Relaxed structures from a DFT study of atomic Cl adsorbed on Al-terminated θ-CuAl2(001) precovered with 8.2 Cl per nm²

They can include metastable forms and reference structures, such as a clean host or a free molecule. Learned potentials proposed many of the starting structures, and made any amorphous part.

A slab (Al64Cl13Cu24), relaxed in rev-vdW-DF2 with the first 48 atoms held:
101
Lattice="12.0884 0 0 0 12.0884 0 0 0 22.5" pbc="T T F"
Al 3.979 0.957 6
Al 10.023 0.957 6
Al 0.957 2.065 6
Al 7.001 2.065 6
Al 5.088 3.979 6
Al 11.132 3.979 6
Al 2.065 5.088 6
Al 8.11 5.088 6
Al 3.979 7.001 6
Al 10.023 7.001 6
Al 0.957 8.11 6
Al 7.001 8.11 6
Al 5.088 10.023 6
Al 11.132 10.023 6
Al 2.065 11.132 6
Al 8.11 11.132 6
Cu 0 0 7.218
Cu 6.044 0 7.218
Cu 3.022 3.022 7.218
Cu 9.066 3.022 7.218
Cu 0 6.044 7.218
Cu 6.044 6.044 7.218
Cu 3.022 9.066 7.218
Cu 9.066 9.066 7.218
Al 2.065 0.957 8.435
Al 8.11 0.957 8.435
Al 5.088 2.065 8.435
Al 11.132 2.065 8.435
Al 0.957 3.979 8.435
Al 7.001 3.979 8.435
Al 3.979 5.088 8.435
Al 10.023 5.088 8.435
Al 2.065 7.001 8.435
Al 8.11 7.001 8.435
Al 5.088 8.11 8.435
Al 11.132 8.11 8.435
Al 0.957 10.023 8.435
Al 7.001 10.023 8.435
Al 3.979 11.132 8.435
Al 10.023 11.132 8.435
Cu 0 0 9.653
Cu 6.044 0 9.653
Cu 3.022 3.022 9.653
Cu 9.066 3.022 9.653
Cu 0 6.044 9.653
Cu 6.044 6.044 9.653
Cu 3.022 9.066 9.653
Cu 9.066 9.066 9.653
Al 11.189 9.971 10.663
Al 6.985 2.077 10.77
Al 11.124 3.937 10.844
Al 2.067 5.118 10.778
Al 7.03 8.156 10.793
Al 2.084 11.172 10.808
Al 10.021 0.925 10.897
Al 3.979 0.992 10.875
Al 0.973 2.064 10.882
Al 5.09 3.999 10.851
Al 8.125 5.086 10.889
Al 3.969 7.03 10.862
Al 10.052 6.978 10.919
Al 0.964 8.091 10.873
Al 5.103 10.054 10.898
Al 8.106 11.098 11.002
Cu 0.047 0.021 12.073
Cu 2.972 3.128 12.121
Cu 6.071 6.162 12.07
Cu 9.153 9.026 12.099
Cu 3.009 9.151 12.075
Cu 6.054 0.056 12.173
Cu 9.025 2.936 12.173
Cu 0.004 6.004 12.205
Al 6.802 4.08 13.209
Al 10.51 10.707 13.186
Al 3.868 11.204 13.244
Al 2.102 1.088 13.339
Al 4.878 2.069 13.327
Al 10.169 4.865 13.318
Al 4.131 5.147 13.265
Al 2.22 7.159 13.304
Al 4.978 8.139 13.255
Al 11.249 8.084 13.373
Al 1.119 10.152 13.397
Al 7.663 7.68 13.474
Al 7.522 1.502 13.56
Al 10.816 1.638 13.638
Al 1.509 4.56 13.556
Al 6.638 10.253 13.685
Cl 8.545 5.958 14.724
Cl 0.658 1.567 15.024
Cl 9.928 11.933 14.99
Cl 10.419 3.511 15.163
Cl 5.402 4.737 15.163
Cl 3.674 7.661 15.174
Cl 3.864 1.763 15.288
Cl 4.973 10.772 15.26
Cl 7.875 9.216 15.371
Cl 11.267 7.641 15.493
Cl 1.515 10.415 15.517
Cl 7.358 1.584 15.716
Cl 1.579 4.731 15.697

A slab (Al64Cl13Cu24), relaxed in rev-vdW-DF2 with the first 48 atoms held:
101
Lattice="12.0884 0 0 0 12.0884 0 0 0 22.5" pbc="T T F"
Al 3.979 0.957 6
Al 10.023 0.957 6
Al 0.957 2.065 6
Al 7.001 2.065 6
Al 5.088 3.979 6
Al 11.132 3.979 6
Al 2.065 5.088 6
Al 8.11 5.088 6
Al 3.979 7.001 6
Al 10.023 7.001 6
Al 0.957 8.11 6
Al 7.001 8.11 6
Al 5.088 10.023 6
Al 11.132 10.023 6
Al 2.065 11.132 6
Al 8.11 11.132 6
Cu 0 0 7.218
Cu 6.044 0 7.218
Cu 3.022 3.022 7.218
Cu 9.066 3.022 7.218
Cu 0 6.044 7.218
Cu 6.044 6.044 7.218
Cu 3.022 9.066 7.218
Cu 9.066 9.066 7.218
Al 2.065 0.957 8.435
Al 8.11 0.957 8.435
Al 5.088 2.065 8.435
Al 11.132 2.065 8.435
Al 0.957 3.979 8.435
Al 7.001 3.979 8.435
Al 3.979 5.088 8.435
Al 10.023 5.088 8.435
Al 2.065 7.001 8.435
Al 8.11 7.001 8.435
Al 5.088 8.11 8.435
Al 11.132 8.11 8.435
Al 0.957 10.023 8.435
Al 7.001 10.023 8.435
Al 3.979 11.132 8.435
Al 10.023 11.132 8.435
Cu 0 0 9.653
Cu 6.044 0 9.653
Cu 3.022 3.022 9.653
Cu 9.066 3.022 9.653
Cu 0 6.044 9.653
Cu 6.044 6.044 9.653
Cu 3.022 9.066 9.653
Cu 9.066 9.066 9.653
Al 11.189 3.927 10.664
Al 7.029 2.113 10.792
Al 2.084 5.128 10.809
Al 6.984 8.121 10.769
Al 11.124 9.983 10.845
Al 2.066 11.162 10.777
Al 10.052 0.933 10.92
Al 3.969 0.986 10.862
Al 0.965 2.047 10.873
Al 5.101 4.011 10.898
Al 3.98 7.037 10.876
Al 10.021 6.97 10.897
Al 0.972 8.109 10.883
Al 5.09 10.042 10.85
Al 8.125 11.131 10.89
Al 8.106 5.054 11.002
Cu 6.071 0.118 12.07
Cu 9.153 2.98 12.099
Cu 3.01 3.106 12.076
Cu 0.047 6.064 12.074
Cu 2.972 9.173 12.122
Cu 6.053 6.1 12.173
Cu 9.025 8.981 12.172
Cu 0.004 12.049 12.205
Al 10.511 4.659 13.187
Al 3.867 5.158 13.247
Al 6.803 10.126 13.209
Al 2.221 1.116 13.307
Al 4.978 2.094 13.255
Al 2.104 7.134 13.343
Al 4.877 8.115 13.329
Al 10.165 10.913 13.318
Al 4.132 11.192 13.264
Al 11.248 2.036 13.378
Al 1.119 4.105 13.398
Al 7.662 1.633 13.473
Al 7.522 7.548 13.558
Al 10.815 7.681 13.636
Al 1.51 10.608 13.557
Al 6.637 4.207 13.682
Cl 8.539 12 14.729
Cl 9.925 5.888 14.989
Cl 0.655 7.612 15.025
Cl 3.68 1.621 15.176
Cl 10.418 9.556 15.161
Cl 5.396 10.782 15.165
Cl 4.976 4.733 15.26
Cl 3.858 7.808 15.288
Cl 7.873 3.169 15.37
Cl 11.268 1.595 15.499
Cl 1.518 4.372 15.518
Cl 7.358 7.632 15.715
Cl 1.576 10.778 15.698

A slab (Al64Cl13Cu24), relaxed in rev-vdW-DF2 with the first 48 atoms held:
101
Lattice="12.0884 0 0 0 12.0884 0 0 0 22.5" pbc="T T F"
Al 3.979 0.957 6
Al 10.023 0.957 6
Al 0.957 2.065 6
Al 7.001 2.065 6
Al 5.088 3.979 6
Al 11.132 3.979 6
Al 2.065 5.088 6
Al 8.11 5.088 6
Al 3.979 7.001 6
Al 10.023 7.001 6
Al 0.957 8.11 6
Al 7.001 8.11 6
Al 5.088 10.023 6
Al 11.132 10.023 6
Al 2.065 11.132 6
Al 8.11 11.132 6
Cu 0 0 7.218
Cu 6.044 0 7.218
Cu 3.022 3.022 7.218
Cu 9.066 3.022 7.218
Cu 0 6.044 7.218
Cu 6.044 6.044 7.218
Cu 3.022 9.066 7.218
Cu 9.066 9.066 7.218
Al 2.065 0.957 8.435
Al 8.11 0.957 8.435
Al 5.088 2.065 8.435
Al 11.132 2.065 8.435
Al 0.957 3.979 8.435
Al 7.001 3.979 8.435
Al 3.979 5.088 8.435
Al 10.023 5.088 8.435
Al 2.065 7.001 8.435
Al 8.11 7.001 8.435
Al 5.088 8.11 8.435
Al 11.132 8.11 8.435
Al 0.957 10.023 8.435
Al 7.001 10.023 8.435
Al 3.979 11.132 8.435
Al 10.023 11.132 8.435
Cu 0 0 9.653
Cu 6.044 0 9.653
Cu 3.022 3.022 9.653
Cu 9.066 3.022 9.653
Cu 0 6.044 9.653
Cu 6.044 6.044 9.653
Cu 3.022 9.066 9.653
Cu 9.066 9.066 9.653
Al 11.187 3.928 10.664
Al 7.03 2.112 10.792
Al 2.085 5.128 10.809
Al 6.986 8.12 10.769
Al 11.124 9.981 10.844
Al 2.066 11.161 10.778
Al 10.053 0.933 10.922
Al 3.97 0.985 10.863
Al 0.964 2.048 10.873
Al 5.102 4.011 10.899
Al 3.98 7.036 10.875
Al 10.021 6.969 10.898
Al 0.971 8.109 10.883
Al 5.091 10.041 10.851
Al 8.126 11.129 10.89
Al 8.106 5.053 11.003
Cu 6.074 0.115 12.071
Cu 9.154 2.981 12.099
Cu 3.012 3.105 12.074
Cu 0.045 6.061 12.072
Cu 2.974 9.17 12.122
Cu 6.053 6.099 12.171
Cu 9.027 8.977 12.171
Cu 0.005 12.047 12.207
Al 10.515 4.653 13.191
Al 6.807 10.121 13.21
Al 2.224 1.113 13.303
Al 4.98 2.092 13.254
Al 3.87 5.158 13.251
Al 2.099 7.123 13.329
Al 4.876 8.109 13.333
Al 10.168 10.905 13.319
Al 4.136 11.187 13.267
Al 11.252 2.035 13.379
Al 1.12 4.102 13.395
Al 7.668 1.626 13.472
Al 7.524 7.543 13.555
Al 10.82 7.672 13.641
Al 1.514 10.605 13.558
Al 6.644 4.201 13.675
Cl 8.555 11.996 14.727
Cl 9.944 5.879 14.999
Cl 0.668 7.614 15.021
Cl 3.682 1.613 15.172
Cl 10.421 9.542 15.161
Cl 5.41 10.779 15.165
Cl 4.984 4.725 15.259
Cl 3.879 7.806 15.296
Cl 7.875 3.158 15.366
Cl 11.277 1.596 15.499
Cl 1.531 4.371 15.512
Cl 7.369 7.615 15.711
Cl 1.58 10.774 15.699

A slab (Al64Cl13Cu24), relaxed in rev-vdW-DF2 with the first 48 atoms held:
101
Lattice="12.0884 0 0 0 12.0884 0 0 0 22.5" pbc="T T F"
Al 3.979 0.957 6
Al 10.023 0.957 6
Al 0.957 2.065 6
Al 7.001 2.065 6
Al 5.088 3.979 6
Al 11.132 3.979 6
Al 2.065 5.088 6
Al 8.11 5.088 6
Al 3.979 7.001 6
Al 10.023 7.001 6
Al 0.957 8.11 6
Al 7.001 8.11 6
Al 5.088 10.023 6
Al 11.132 10.023 6
Al 2.065 11.132 6
Al 8.11 11.132 6
Cu 0 0 7.218
Cu 6.044 0 7.218
Cu 3.022 3.022 7.218
Cu 9.066 3.022 7.218
Cu 0 6.044 7.218
Cu 6.044 6.044 7.218
Cu 3.022 9.066 7.218
Cu 9.066 9.066 7.218
Al 2.065 0.957 8.435
Al 8.11 0.957 8.435
Al 5.088 2.065 8.435
Al 11.132 2.065 8.435
Al 0.957 3.979 8.435
Al 7.001 3.979 8.435
Al 3.979 5.088 8.435
Al 10.023 5.088 8.435
Al 2.065 7.001 8.435
Al 8.11 7.001 8.435
Al 5.088 8.11 8.435
Al 11.132 8.11 8.435
Al 0.957 10.023 8.435
Al 7.001 10.023 8.435
Al 3.979 11.132 8.435
Al 10.023 11.132 8.435
Cu 0 0 9.653
Cu 6.044 0 9.653
Cu 3.022 3.022 9.653
Cu 9.066 3.022 9.653
Cu 0 6.044 9.653
Cu 6.044 6.044 9.653
Cu 3.022 9.066 9.653
Cu 9.066 9.066 9.653
Al 9.956 0.907 10.743
Al 11.255 9.923 10.739
Al 6.958 2.138 10.78
Al 11.177 3.913 10.77
Al 5.062 4.028 10.833
Al 2.103 5.115 10.835
Al 9.946 6.907 10.765
Al 6.94 8.122 10.816
Al 8.1 11.133 10.821
Al 2.102 11.157 10.837
Al 4.001 0.976 10.86
Al 1.011 2.042 10.904
Al 8.098 5.066 10.875
Al 3.977 7.03 10.925
Al 1.053 8.036 10.944
Al 5.042 10.07 10.878
Cu 9.032 3.015 12.041
Cu 6.111 0.106 12.084
Cu 3.066 3.075 12.088
Cu 0.048 5.956 12.117
Cu 6.069 6.049 12.144
Cu 8.972 9.021 12.152
Cu 3.018 9.14 12.192
Cu 0.093 12.038 12.192
Al 11.135 8.099 12.857
Al 10.015 11.136 12.876
Al 11.097 1.997 12.958
Al 6.812 10.004 13.012
Al 6.916 3.963 13.185
Al 10.312 4.779 13.23
Al 2.15 1.059 13.278
Al 4.983 2.025 13.323
Al 4.129 4.992 13.343
Al 4.107 11.266 13.308
Al 7.812 1.368 13.423
Al 2.151 6.972 13.427
Al 7.83 7.225 13.417
Al 4.899 7.884 13.541
Al 1.385 4.235 13.573
Al 1.408 10.444 13.636
Cl 9.417 6.111 14.827
Cl 11.834 8.919 14.804
Cl 9.059 11.981 14.818
Cl 10.817 3.154 14.938
Cl 5.613 10.432 15
Cl 1.666 2.37 15.094
Cl 7.596 2.943 15.228
Cl 6.682 7.499 15.343
Cl 3.392 7.892 15.298
Cl 4.705 1.333 15.388
Cl 4.607 4.684 15.447
Cl 1.102 5.624 15.36
Cl 1.889 11.083 15.684

A slab (Al64Cl13Cu24), relaxed in rev-vdW-DF2 with the first 48 atoms held:
101
Lattice="12.0884 0 0 0 12.0884 0 0 0 22.5" pbc="T T F"
Al 3.979 0.957 6
Al 10.023 0.957 6
Al 0.957 2.065 6
Al 7.001 2.065 6
Al 5.088 3.979 6
Al 11.132 3.979 6
Al 2.065 5.088 6
Al 8.11 5.088 6
Al 3.979 7.001 6
Al 10.023 7.001 6
Al 0.957 8.11 6
Al 7.001 8.11 6
Al 5.088 10.023 6
Al 11.132 10.023 6
Al 2.065 11.132 6
Al 8.11 11.132 6
Cu 0 0 7.218
Cu 6.044 0 7.218
Cu 3.022 3.022 7.218
Cu 9.066 3.022 7.218
Cu 0 6.044 7.218
Cu 6.044 6.044 7.218
Cu 3.022 9.066 7.218
Cu 9.066 9.066 7.218
Al 2.065 0.957 8.435
Al 8.11 0.957 8.435
Al 5.088 2.065 8.435
Al 11.132 2.065 8.435
Al 0.957 3.979 8.435
Al 7.001 3.979 8.435
Al 3.979 5.088 8.435
Al 10.023 5.088 8.435
Al 2.065 7.001 8.435
Al 8.11 7.001 8.435
Al 5.088 8.11 8.435
Al 11.132 8.11 8.435
Al 0.957 10.023 8.435
Al 7.001 10.023 8.435
Al 3.979 11.132 8.435
Al 10.023 11.132 8.435
Cu 0 0 9.653
Cu 6.044 0 9.653
Cu 3.022 3.022 9.653
Cu 9.066 3.022 9.653
Cu 0 6.044 9.653
Cu 6.044 6.044 9.653
Cu 3.022 9.066 9.653
Cu 9.066 9.066 9.653
Al 9.965 6.948 10.663
Al 10.031 0.916 10.846
Al 7 2.096 10.778
Al 2.037 5.135 10.792
Al 6.982 8.151 10.809
Al 2.082 11.143 10.769
Al 3.977 0.977 10.851
Al 0.941 2.065 10.89
Al 5.098 4.008 10.863
Al 11.103 3.955 10.919
Al 8.101 5.069 10.873
Al 3.964 7.032 10.899
Al 11.134 9.992 10.897
Al 5.087 10.059 10.876
Al 8.095 11.131 10.881
Al 0.962 8.075 11.003
Cu 6.094 0.106 12.121
Cu 2.995 3.14 12.07
Cu 12 6.003 12.098
Cu 6.056 6.129 12.075
Cu 9.021 9.087 12.072
Cu 9.063 2.983 12.205
Cu 3.014 9.122 12.173
Cu 0.043 12.003 12.172
Al 2.266 1.058 13.209
Al 10.647 7.685 13.185
Al 5.201 8.183 13.247
Al 10.992 1.85 13.317
Al 4.936 2.126 13.263
Al 6.846 4.138 13.305
Al 4.088 5.117 13.256
Al 6.968 10.152 13.335
Al 4.192 11.135 13.331
Al 9.908 5.061 13.375
Al 7.95 7.128 13.395
Al 1.405 4.66 13.473
Al 7.556 1.54 13.557
Al 1.546 10.569 13.558
Al 10.34 10.707 13.637
Al 2.431 7.233 13.687
Cl 0.525 2.941 14.728
Cl 11.224 8.914 14.991
Cl 8.408 10.64 15.022
Cl 10.737 0.493 15.161
Cl 3.666 1.715 15.162
Cl 5.389 4.64 15.175
Cl 4.095 7.752 15.262
Cl 5.201 10.832 15.292
Cl 1.19 6.2 15.371
Cl 9.887 4.622 15.496
Cl 7.551 7.397 15.514
Cl 7.489 1.713 15.697
Cl 1.707 10.651 15.715

A slab (Al64Cl12Cu24), relaxed in rev-vdW-DF2 with the first 48 atoms held:
100
Lattice="12.0884 0 0 0 12.0884 0 0 0 22.5" pbc="T T F"
Al 3.979 0.957 6
Al 10.023 0.957 6
Al 0.957 2.065 6
Al 7.001 2.065 6
Al 5.088 3.979 6
Al 11.132 3.979 6
Al 2.065 5.088 6
Al 8.11 5.088 6
Al 3.979 7.001 6
Al 10.023 7.001 6
Al 0.957 8.11 6
Al 7.001 8.11 6
Al 5.088 10.023 6
Al 11.132 10.023 6
Al 2.065 11.132 6
Al 8.11 11.132 6
Cu 0 0 7.218
Cu 6.044 0 7.218
Cu 3.022 3.022 7.218
Cu 9.066 3.022 7.218
Cu 0 6.044 7.218
Cu 6.044 6.044 7.218
Cu 3.022 9.066 7.218
Cu 9.066 9.066 7.218
Al 2.065 0.957 8.435
Al 8.11 0.957 8.435
Al 5.088 2.065 8.435
Al 11.132 2.065 8.435
Al 0.957 3.979 8.435
Al 7.001 3.979 8.435
Al 3.979 5.088 8.435
Al 10.023 5.088 8.435
Al 2.065 7.001 8.435
Al 8.11 7.001 8.435
Al 5.088 8.11 8.435
Al 11.132 8.11 8.435
Al 0.957 10.023 8.435
Al 7.001 10.023 8.435
Al 3.979 11.132 8.435
Al 10.023 11.132 8.435
Cu 0 0 9.653
Cu 6.044 0 9.653
Cu 3.022 3.022 9.653
Cu 9.066 3.022 9.653
Cu 0 6.044 9.653
Cu 6.044 6.044 9.653
Cu 3.022 9.066 9.653
Cu 9.066 9.066 9.653
Al 10.001 6.973 10.707
Al 2.093 11.17 10.737
Al 10.047 0.925 10.791
Al 6.995 2.106 10.778
Al 2.058 5.13 10.783
Al 6.992 8.134 10.821
Al 11.126 9.978 10.754
Al 3.971 0.995 10.859
Al 0.932 2.054 10.887
Al 5.082 3.996 10.874
Al 8.13 5.078 10.877
Al 3.965 7.038 10.856
Al 0.94 8.116 10.883
Al 5.095 10.053 10.863
Al 8.124 11.156 10.869
Al 11.105 3.97 10.965
Cu 6.094 0.116 12.108
Cu 2.938 3.12 12.116
Cu 6.057 6.117 12.074
Cu 8.999 9.092 12.145
Cu 2.99 9.192 12.107
Cu 0.042 11.956 12.125
Cu 9.049 2.955 12.225
Cu 0.01 6.028 12.185
Al 2.254 7.113 13.21
Al 6.851 10.035 13.169
Al 4.905 2.109 13.255
Al 6.817 4.114 13.277
Al 4.107 5.113 13.272
Al 10.527 7.525 13.283
Al 5.007 8.088 13.255
Al 4.173 11.198 13.293
Al 2.085 1.207 13.43
Al 10.689 1.481 13.391
Al 7.877 7.109 13.448
Al 10.625 10.449 13.413
Al 1.436 4.534 13.544
Al 9.904 4.959 13.459
Al 1.589 10.635 13.546
Al 7.521 1.532 13.582
Cl 0.249 2.057 14.855
Cl 11.261 8.743 15.023
Cl 9.815 11.878 14.952
Cl 3.706 7.726 15.149
Cl 3.701 1.645 15.209
Cl 5.374 4.684 15.183
Cl 5.521 10.687 15.153
Cl 7.46 7.615 15.529
Cl 10.003 4.467 15.557
Cl 7.351 1.675 15.729
Cl 1.594 4.896 15.671
Cl 1.616 10.732 15.713
